Relaxed structures from a DFT study of Au on Si's site next to interstitial O in Si (Fd-3m)

They can include metastable forms, forms that only their symmetry keeps from distorting, and reference structures, such as a clean host or a free molecule. Many lattices were held, and may come from another functional. Learned potentials proposed many of the starting structures, and made any amorphous part.

A supercell with the defect (1 Au, 1 O and 215 Si atoms, net moment 1 μB), relaxed in r2SCAN:
217
Lattice="16.3327 0 0 0 0 16.3327 0 -16.3327 0" pbc="T T T"
Si 11.444 -4.749 0.597
Si 0.669 -15.683 0.706
Si 6.113 -15.637 0.673
Si 11.514 -15.604 0.663
Si 3.383 -12.934 0.683
Si 8.833 -12.907 0.672
Si 14.288 -12.93 0.682
Si 0.668 -10.198 0.684
Si 6.121 -10.217 0.676
Si 11.574 -10.199 0.679
Si 3.425 -7.504 0.678
Si 8.831 -7.494 0.676
Si 14.3 -7.454 0.679
Si 0.766 -4.789 0.678
Si 6.123 -4.764 0.675
Si 3.412 -2.043 0.68
Si 8.81 -2.021 0.661
Si 14.072 -2.033 0.674
Si 12.801 -6.106 1.911
Au 15.668 -3.269 1.908
Si 4.767 -14.272 2.041
Si 10.177 -14.257 2.042
Si 15.645 -14.296 2.044
Si 2.031 -11.567 2.044
Si 7.485 -11.557 2.042
Si 12.931 -11.564 2.041
Si 4.776 -8.862 2.044
Si 10.209 -8.842 2.038
Si 2.084 -6.15 2.049
Si 7.478 -6.127 2.037
Si 4.769 -3.404 2.042
Si 10.153 -3.381 2.023
Si 7.465 -0.663 2.037
Si 12.834 -0.618 2.046
Si 15.651 -8.83 2.055
Si 2.077 -0.675 2.059
Si 13.93 -4.445 3.079
Si 14.286 -15.664 3.397
Si 3.425 -15.635 3.406
Si 8.807 -15.617 3.398
Si 0.676 -12.935 3.405
Si 6.13 -12.921 3.399
Si 11.569 -12.926 3.401
Si 3.432 -10.244 3.403
Si 8.852 -10.205 3.399
Si 14.294 -10.205 3.403
Si 0.78 -7.569 3.415
Si 6.129 -7.495 3.404
Si 11.561 -7.464 3.391
Si 3.425 -4.774 3.411
Si 8.826 -4.757 3.399
Si 0.767 -2.041 3.428
Si 6.121 -2.036 3.403
Si 11.446 -1.957 3.39
O 15.106 -5.246 3.861
Si 12.944 -8.825 4.749
Si 12.805 -3.274 4.744
Si 15.676 -0.694 4.736
Si 2.044 -14.293 4.763
Si 7.47 -14.272 4.77
Si 12.931 -14.294 4.76
Si 4.778 -11.585 4.771
Si 10.214 -11.562 4.762
Si 15.653 -11.57 4.766
Si 2.103 -8.909 4.788
Si 7.493 -8.849 4.763
Si 4.776 -6.135 4.772
Si 10.198 -6.112 4.752
Si 2.084 -3.412 4.788
Si 7.476 -3.397 4.767
Si 4.768 -0.676 4.77
Si 10.137 -0.626 4.779
Si 15.874 -6.255 4.888
Si 0.678 -15.652 6.122
Si 11.567 -15.65 6.123
Si 6.124 -15.649 6.132
Si 3.405 -12.939 6.13
Si 8.852 -12.926 6.123
Si 14.288 -12.93 6.125
Si 0.691 -10.228 6.136
Si 6.135 -10.215 6.126
Si 11.577 -10.191 6.113
Si 3.427 -7.503 6.14
Si 8.849 -7.483 6.121
Si 14.322 -7.506 6.142
Si 6.127 -4.766 6.132
Si 11.563 -4.751 6.103
Si 3.423 -2.041 6.143
Si 8.829 -2.036 6.135
Si 14.304 -2.042 6.093
Si 0.777 -4.779 6.203
Si 4.76 -14.296 7.495
Si 10.211 -14.287 7.486
Si 15.651 -14.29 7.486
Si 2.047 -11.585 7.499
Si 7.493 -11.572 7.488
Si 12.931 -11.56 7.479
Si 4.782 -8.86 7.497
Si 15.67 -8.869 7.507
Si 10.213 -8.841 7.479
Si 2.101 -6.15 7.544
Si 7.492 -6.125 7.487
Si 12.946 -6.111 7.461
Si 4.774 -3.405 7.501
Si 10.209 -3.399 7.481
Si 15.655 -3.417 7.47
Si 2.038 -0.683 7.483
Si 7.477 -0.676 7.498
Si 12.941 -0.686 7.471
Si 14.29 -15.654 8.843
Si 8.848 -15.647 8.846
Si 6.125 -12.932 8.848
Si 11.57 -12.923 8.843
Si 8.852 -10.205 8.843
Si 11.579 -7.475 8.828
Si 8.852 -4.76 8.842
Si 14.296 -4.764 8.843
Si 0.672 -2.044 8.839
Si 11.575 -2.04 8.838
Si 3.394 -15.656 8.854
Si 0.681 -12.941 8.859
Si 3.407 -10.216 8.853
Si 14.296 -10.222 8.859
Si 0.691 -7.498 8.866
Si 6.135 -7.489 8.852
Si 3.43 -4.765 8.882
Si 6.118 -2.037 8.858
Si 2.035 -14.302 10.222
Si 7.483 -14.291 10.209
Si 12.93 -14.287 10.201
Si 4.765 -11.575 10.214
Si 10.208 -11.566 10.205
Si 15.652 -11.584 10.223
Si 2.047 -8.862 10.221
Si 7.493 -8.849 10.209
Si 12.933 -8.84 10.198
Si 4.778 -6.133 10.221
Si 10.216 -6.123 10.198
Si 15.654 -6.126 10.209
Si 2.033 -3.404 10.209
Si 7.487 -3.401 10.195
Si 12.932 -3.402 10.203
Si 4.749 -0.683 10.218
Si 10.213 -0.676 10.198
Si 15.649 -0.682 10.207
Si 8.834 -2.031 11.547
Si 0.672 -15.664 11.583
Si 6.113 -15.649 11.568
Si 11.568 -15.644 11.562
Si 3.397 -12.934 11.574
Si 8.843 -12.926 11.566
Si 14.288 -12.944 11.584
Si 0.681 -10.22 11.579
Si 6.125 -10.208 11.57
Si 11.571 -10.203 11.56
Si 3.405 -7.492 11.575
Si 8.854 -7.484 11.562
Si 14.289 -7.484 11.569
Si 0.676 -4.765 11.574
Si 6.131 -4.761 11.556
Si 11.569 -4.761 11.564
Si 3.384 -2.043 11.578
Si 14.288 -2.042 11.57
Si 4.754 -14.294 12.935
Si 10.206 -14.284 12.924
Si 2.035 -11.581 12.942
Si 7.483 -11.568 12.93
Si 12.929 -11.562 12.925
Si 4.761 -8.853 12.935
Si 10.212 -8.846 12.924
Si 15.651 -8.847 12.929
Si 2.043 -6.125 12.93
Si 7.472 -6.129 12.908
Si 12.93 -6.119 12.932
Si 4.77 -3.403 12.911
Si 10.178 -3.4 12.897
Si 15.645 -3.403 12.936
Si 7.479 -0.674 12.919
Si 12.923 -0.677 12.923
Si 15.643 -14.312 12.953
Si 2.022 -0.693 12.954
Si 11.515 -2.021 14.245
Si 3.389 -15.655 14.297
Si 14.281 -15.681 14.322
Si 8.83 -15.637 14.278
Si 0.672 -12.942 14.304
Si 6.112 -12.926 14.29
Si 11.569 -12.923 14.283
Si 3.393 -10.211 14.295
Si 8.849 -10.207 14.285
Si 14.289 -10.204 14.292
Si 0.677 -7.482 14.291
Si 6.128 -7.491 14.285
Si 11.565 -7.482 14.288
Si 3.427 -4.77 14.271
Si 8.807 -4.755 14.254
Si 14.282 -4.755 14.303
Si 0.669 -2.066 14.323
Si 6.113 -2.034 14.277
Si 7.478 -14.278 15.647
Si 10.212 -11.56 15.648
Si 7.48 -8.857 15.648
Si 4.771 -6.131 15.646
Si 10.136 -6.137 15.596
Si 2.078 -3.423 15.644
Si 7.466 -3.396 15.636
Si 12.832 -3.405 15.592
Si 4.761 -0.676 15.649
Si 10.181 -0.664 15.638
Si 2.022 -14.312 15.667
Si 12.922 -14.283 15.65
Si 4.749 -11.574 15.655
Si 15.648 -11.567 15.655
Si 2.037 -8.843 15.655
Si 12.938 -8.832 15.656
Si 15.673 -6.096 15.664
Si 15.623 -0.741 15.714

A supercell with the defect (1 Au, 1 O and 63 Si atoms, net moment 1 μB), relaxed in r2SCAN:
65
Lattice="10.8884 0 0 0 0 10.8885 0 -10.8885 0" pbc="T T T"
Si 0.571 -4.76 0.614
Si 6.207 -4.76 0.638
Si 0.662 -10.167 0.66
Si 6.1 -10.223 0.706
Si 8.839 -7.504 0.682
Si 3.415 -7.449 0.683
Si 3.216 -2.043 0.68
Si 8.832 -2.022 0.659
Si 1.917 -6.115 1.931
Au 4.78 -3.3 1.943
Si 7.497 -6.133 2.04
Si 10.163 -3.386 2.024
Si 7.52 -0.648 2.045
Si 4.755 -8.833 2.055
Si 10.219 -8.822 2.053
Si 1.967 -0.634 2.057
Si 3.019 -4.447 3.082
Si 3.4 -10.211 3.401
Si 8.875 -10.187 3.397
Si 6.203 -7.559 3.413
Si 0.683 -7.468 3.399
Si 8.842 -4.765 3.404
Si 0.573 -1.977 3.397
Si 6.213 -1.999 3.399
O 4.199 -5.249 3.875
Si 4.787 -0.684 4.737
Si 7.534 -8.884 4.783
Si 2.057 -8.831 4.757
Si 10.21 -6.118 4.758
Si 7.498 -3.402 4.774
Si 1.92 -3.294 4.752
Si 10.169 -0.643 4.789
Si 4.972 -6.257 4.894
Si 0.699 -10.201 6.123
Si 6.135 -10.223 6.135
Si 8.872 -7.494 6.131
Si 0.684 -4.76 6.107
Si 3.417 -2.046 6.088
Si 8.839 -2.043 6.145
Si 3.428 -7.518 6.156
Si 6.2 -4.775 6.197
Si 4.774 -8.881 7.518
Si 10.225 -8.855 7.492
Si 2.057 -6.118 7.469
Si 7.532 -6.147 7.521
Si 4.756 -3.415 7.474
Si 10.219 -3.415 7.462
Si 2.068 -0.684 7.468
Si 7.469 -0.697 7.51
Si 8.835 -10.206 8.847
Si 0.699 -7.486 8.837
Si 3.398 -4.761 8.849
Si 8.873 -4.762 8.824
Si 0.661 -2.02 8.807
Si 3.41 -10.244 8.881
Si 6.133 -7.497 8.861
Si 6.103 -2.067 8.863
Si 7.467 -8.869 10.226
Si 2.068 -8.831 10.209
Si 10.168 -6.154 10.167
Si 4.785 -6.098 10.21
Si 1.964 -3.418 10.161
Si 7.52 -3.411 10.175
Si 10.207 -0.666 10.195
Si 4.745 -0.745 10.272

A supercell with the defect (1 Au, 1 O and 63 Si atoms, net moment 1 μB), relaxed in HSE06:
65
Lattice="10.8884 0 0 0 0 10.8885 0 -10.8885 0" pbc="T T T"
Si 0.567 -4.762 0.611
Si 6.219 -4.765 0.638
Si 0.663 -10.167 0.661
Si 6.1 -10.226 0.706
Si 3.416 -7.45 0.68
Si 8.84 -7.508 0.682
Si 3.201 -2.051 0.688
Si 8.834 -2.021 0.658
Si 1.917 -6.116 1.924
Au 4.783 -3.3 1.942
Si 7.503 -6.136 2.041
Si 10.163 -3.386 2.023
Si 7.524 -0.646 2.044
Si 4.755 -8.833 2.053
Si 10.221 -8.822 2.052
Si 1.964 -0.632 2.06
Si 3.01 -4.444 3.082
Si 3.402 -10.213 3.401
Si 8.874 -10.184 3.397
Si 6.198 -7.555 3.413
Si 0.685 -7.469 3.399
Si 8.845 -4.767 3.405
Si 0.567 -1.973 3.397
Si 6.223 -1.999 3.403
O 4.188 -5.234 3.883
Si 4.79 -0.685 4.735
Si 7.53 -8.881 4.782
Si 2.059 -8.832 4.756
Si 10.213 -6.119 4.758
Si 7.504 -3.403 4.776
Si 1.916 -3.286 4.752
Si 10.165 -0.639 4.792
Si 4.964 -6.249 4.89
Si 0.699 -10.2 6.123
Si 6.135 -10.224 6.135
Si 8.872 -7.494 6.13
Si 0.685 -4.76 6.107
Si 3.417 -2.044 6.088
Si 8.839 -2.043 6.147
Si 3.429 -7.52 6.157
Si 6.199 -4.774 6.195
Si 4.775 -8.883 7.52
Si 10.225 -8.855 7.491
Si 2.059 -6.119 7.47
Si 7.53 -6.147 7.519
Si 4.756 -3.414 7.474
Si 10.221 -3.413 7.461
Si 2.068 -0.682 7.468
Si 7.468 -0.697 7.511
Si 8.836 -10.207 8.847
Si 0.698 -7.486 8.836
Si 3.4 -4.762 8.85
Si 8.874 -4.762 8.821
Si 0.662 -2.021 8.806
Si 3.412 -10.249 8.885
Si 6.134 -7.498 8.861
Si 6.101 -2.067 8.865
Si 7.467 -8.871 10.225
Si 2.068 -8.831 10.206
Si 10.166 -6.156 10.165
Si 4.789 -6.097 10.21
Si 1.962 -3.423 10.158
Si 7.524 -3.409 10.172
Si 10.21 -0.666 10.194
Si 4.742 -0.753 10.28

A supercell with the defect (1 Au, 1 O and 63 Si atoms, net moment 1 μB), relaxed in PBEsol:
65
Lattice="10.8884 0 0 0 0 10.8885 0 -10.8885 0" pbc="T T T"
Si 0.566 -4.763 0.616
Si 6.203 -4.751 0.634
Si 0.661 -10.164 0.658
Si 6.099 -10.225 0.708
Si 8.835 -7.505 0.685
Si 3.42 -7.447 0.683
Si 3.207 -2.045 0.682
Si 8.829 -2.021 0.658
Si 1.92 -6.116 1.93
Au 4.79 -3.291 1.932
Si 7.491 -6.129 2.038
Si 10.159 -3.386 2.023
Si 7.523 -0.644 2.046
Si 4.753 -8.833 2.055
Si 10.222 -8.817 2.057
Si 1.961 -0.632 2.061
Si 3.022 -4.427 3.063
Si 3.399 -10.211 3.402
Si 8.879 -10.185 3.397
Si 6.203 -7.56 3.412
Si 0.687 -7.465 3.401
Si 8.838 -4.763 3.405
Si 0.566 -1.978 3.398
Si 6.206 -1.995 3.389
O 4.196 -5.241 3.881
Si 4.789 -0.682 4.736
Si 7.536 -8.884 4.785
Si 2.056 -8.832 4.758
Si 10.209 -6.117 4.756
Si 7.491 -3.398 4.771
Si 1.919 -3.292 4.751
Si 10.165 -0.642 4.795
Si 4.974 -6.261 4.9
Si 0.702 -10.204 6.125
Si 6.136 -10.223 6.135
Si 8.876 -7.495 6.132
Si 0.688 -4.761 6.104
Si 3.42 -2.047 6.084
Si 8.835 -2.045 6.147
Si 3.427 -7.522 6.16
Si 6.203 -4.774 6.2
Si 4.774 -8.885 7.521
Si 10.228 -8.858 7.494
Si 2.056 -6.12 7.47
Si 7.535 -6.149 7.522
Si 4.754 -3.416 7.473
Si 10.223 -3.418 7.457
Si 2.073 -0.686 7.468
Si 7.466 -0.698 7.513
Si 8.834 -10.205 8.847
Si 0.703 -7.491 8.839
Si 3.397 -4.762 8.85
Si 8.88 -4.763 8.822
Si 0.66 -2.018 8.804
Si 3.416 -10.252 8.887
Si 6.135 -7.499 8.86
Si 6.101 -2.07 8.864
Si 7.465 -8.872 10.228
Si 2.075 -8.833 10.21
Si 10.166 -6.161 10.167
Si 4.788 -6.097 10.208
Si 1.958 -3.422 10.159
Si 7.524 -3.411 10.171
Si 10.206 -0.666 10.195
Si 4.747 -0.757 10.282

A supercell with the defect (1 Au, 1 O and 63 Si atoms, net moment 1 μB), relaxed in RPBE:
65
Lattice="10.8884 0 0 0 0 10.8885 0 -10.8885 0" pbc="T T T"
Si 0.565 -4.761 0.612
Si 6.219 -4.766 0.628
Si 0.662 -10.163 0.658
Si 6.098 -10.225 0.707
Si 8.839 -7.508 0.684
Si 3.419 -7.448 0.682
Si 3.198 -2.037 0.676
Si 8.832 -2.02 0.657
Si 1.915 -6.117 1.924
Au 4.794 -3.289 1.928
Si 7.499 -6.135 2.041
Si 10.16 -3.386 2.024
Si 7.524 -0.643 2.045
Si 4.754 -8.833 2.055
Si 10.223 -8.819 2.055
Si 1.961 -0.628 2.062
Si 3.007 -4.431 3.066
Si 3.402 -10.212 3.402
Si 8.877 -10.183 3.396
Si 6.203 -7.56 3.413
Si 0.688 -7.466 3.4
Si 8.842 -4.765 3.405
Si 0.564 -1.973 3.397
Si 6.221 -1.992 3.403
O 4.183 -5.248 3.887
Si 4.791 -0.683 4.738
Si 7.534 -8.884 4.786
Si 2.058 -8.833 4.758
Si 10.212 -6.118 4.757
Si 7.497 -3.403 4.777
Si 1.915 -3.287 4.751
Si 10.162 -0.64 4.795
Si 4.972 -6.266 4.906
Si 0.7 -10.202 6.123
Si 6.136 -10.223 6.136
Si 8.875 -7.494 6.131
Si 0.689 -4.761 6.104
Si 3.419 -2.046 6.085
Si 8.837 -2.045 6.149
Si 3.427 -7.526 6.165
Si 6.202 -4.775 6.202
Si 4.775 -8.886 7.523
Si 10.227 -8.857 7.493
Si 2.058 -6.12 7.47
Si 7.534 -6.15 7.523
Si 4.755 -3.415 7.473
Si 10.224 -3.417 7.458
Si 2.071 -0.684 7.467
Si 7.466 -0.698 7.513
Si 8.835 -10.205 8.847
Si 0.7 -7.487 8.838
Si 8.878 -4.761 8.82
Si 0.66 -2.018 8.802
Si 3.412 -10.249 8.885
Si 6.134 -7.5 8.861
Si 3.399 -4.762 8.85
Si 6.099 -2.068 8.865
Si 7.466 -8.872 10.228
Si 2.072 -8.83 10.208
Si 10.164 -6.159 10.166
Si 4.789 -6.099 10.208
Si 1.957 -3.422 10.156
Si 7.525 -3.409 10.169
Si 10.208 -0.665 10.194
Si 4.742 -0.751 10.279
